Relaxed point defects in ZnSiP2 (I-42d)

Each is one defect in a periodic cell, named by the atoms that it adds and removes. Nearby atoms may have rearranged, and its site needn't be the most stable one. Unless it was free, the lattice is the bulk crystal's, which may come from another functional.

One Si vacancy (P32Si15Zn16), relaxed in r2SCAN:
63
Lattice="-10.7531 0 0 0 -10.7531 0 16.1297 16.1297 10.4685" pbc="T T T"
Si -2.708 -8.052 0.004
Si -2.726 -2.644 0.001
Zn -5.4 0.03 0.02
P -6.812 -6.736 1.305
P -1.441 -6.73 1.314
P 1.454 -4.066 1.268
P -3.949 -4.04 1.301
P -1.439 -1.352 1.302
P -6.829 -1.347 1.307
P 1.426 1.342 1.291
P -3.96 1.365 1.339
Si -2.713 -5.393 2.618
Si 2.675 -5.413 2.615
Zn -0.033 -2.762 2.55
Zn -5.398 -2.703 2.602
Si -2.699 -0.019 2.61
Si 2.634 -0.034 2.613
Zn -0.026 2.641 2.622
Zn -5.424 2.676 2.662
P -1.36 -4.148 3.914
P 4.016 -4.143 3.918
P -4.06 -1.263 3.914
P 1.255 -1.327 3.857
P -1.316 1.164 3.945
P 1.301 4.091 3.94
P 3.949 1.219 3.979
P -4.032 4.091 3.95
Zn -2.694 -2.697 5.212
Zn 2.645 -2.697 5.198
P 0.11 0.016 5.219
Si 5.375 0.001 5.238
Zn 2.737 2.779 5.235
Si 5.374 5.373 5.237
Zn -2.618 2.677 5.258
Si -0.039 5.355 5.254
P 9.526 9.433 6.444
P 6.637 1.341 6.534
P 1.251 6.707 6.533
P 6.635 6.71 6.543
P 4.104 9.392 6.507
P 9.58 3.969 6.59
P 4.122 4.06 6.596
Si 11.07 2.575 7.71
Si 5.402 2.691 7.847
Zn 8.11 5.34 7.826
Si 5.377 8.06 7.844
Si 10.749 8.083 7.798
Zn 8.14 10.786 7.83
Zn 2.66 5.388 7.91
Zn 2.834 10.669 7.991
P 9.408 6.835 9.131
P 6.739 9.338 9.115
P 12.06 9.343 9.148
P 9.506 12.24 9.072
P 6.738 3.939 9.158
P 12.057 3.986 9.207
P 4.029 6.829 9.171
P 4.027 12.238 9.168
Si 8.057 8.069 10.447
Zn 5.371 10.734 10.449
Si 8.112 13.411 10.419
Zn 5.371 5.365 10.458
Zn 10.707 10.787 10.455
